Relaxed structures: P4/mmm MnPd(101) on P63/mmc Mg(0001)

1 cell of MnPd(101) on 3 of Mg(0001), with [11-1] along [1-100]; the film is strained by +2.8% and −4.2% in the plane and +0.8% along its normal. The learned potential PET-MAD placed the film on the substrate, for up to three pairs of terminations. DFT then relaxed up to 6 Å on each side of the interface, with the rest of the substrate held and the rest of the film rigid, and the same atoms of each slab alone.

The interface (15 Mg, 12 Mn and 12 Pd atoms), relaxed in r2SCAN+rVV10:
39
Lattice="0 5.4417 0 -4.7126 -2.7208 0 0 0 38.4" pbc="T T F"
Mg -3.142 -1.814 7.185
Mg -1.571 0.907 7.185
Mg 0 3.628 7.185
Mg -4.711 -0.908 9.802
Mg -3.14 1.813 9.802
Mg -1.57 4.534 9.802
Mg -3.142 -1.814 12.399
Mg -1.571 0.907 12.399
Mg 0 3.628 12.399
Mg -1.587 -0.898 14.96
Mg -3.158 1.817 14.958
Mg -0.013 1.821 14.959
Mg -3.163 -1.82 17.498
Mg -0.013 3.591 17.546
Mg -1.54 0.946 17.567
Pd -4.286 1.752 19.947
Mn -4.361 -1.027 19.985
Pd -2.026 0.228 19.982
Mn -1.933 3.017 19.997
Pd -2.868 -1.235 22.234
Mn -0.507 0.153 22.191
Mn -2.845 1.504 22.193
Pd -0.488 2.882 22.224
Mn -3.729 -0.01 24.465
Pd -1.374 1.353 24.45
Pd -3.736 2.704 24.453
Mn -1.377 4.073 24.464
Mn -4.594 -1.504 26.696
Pd -2.238 -0.143 26.696
Pd -4.594 1.217 26.696
Mn -2.238 2.578 26.696
Pd -3.143 -1.71 28.944
Mn -0.786 -0.35 28.944
Mn -3.143 1.011 28.944
Pd -0.786 2.371 28.944
Mn -4.047 -0.556 31.193
Pd -1.691 0.804 31.193
Pd -4.047 2.165 31.193
Mn -1.691 3.525 31.193

The strained slab of P4/mmm MnPd(101) alone (12 Mn and 12 Pd atoms), relaxed in r2SCAN+rVV10:
24
Lattice="0 5.4417 0 -4.7126 -2.7208 0 0 0 25.6" pbc="T T F"
Mn -4.394 -1.127 7.173
Mn -2.032 2.951 7.173
Pd -2.024 0.252 7.261
Pd -4.379 1.615 7.262
Mn -0.575 0.04 9.431
Mn -2.931 1.401 9.431
Pd -2.935 -1.327 9.452
Pd -0.578 2.755 9.453
Mn -3.798 -0.102 11.683
Pd -1.444 1.256 11.691
Pd -3.8 2.616 11.69
Mn -1.442 3.98 11.683
Mn -4.667 -1.605 13.924
Pd -2.311 -0.245 13.924
Pd -4.667 1.115 13.924
Mn -2.311 2.476 13.924
Pd -3.215 -1.812 16.173
Mn -0.859 -0.452 16.173
Mn -3.215 0.909 16.173
Pd -0.859 2.269 16.173
Mn -4.12 -0.658 18.422
Pd -1.764 0.702 18.422
Pd -4.12 2.063 18.422
Mn -1.764 3.423 18.422
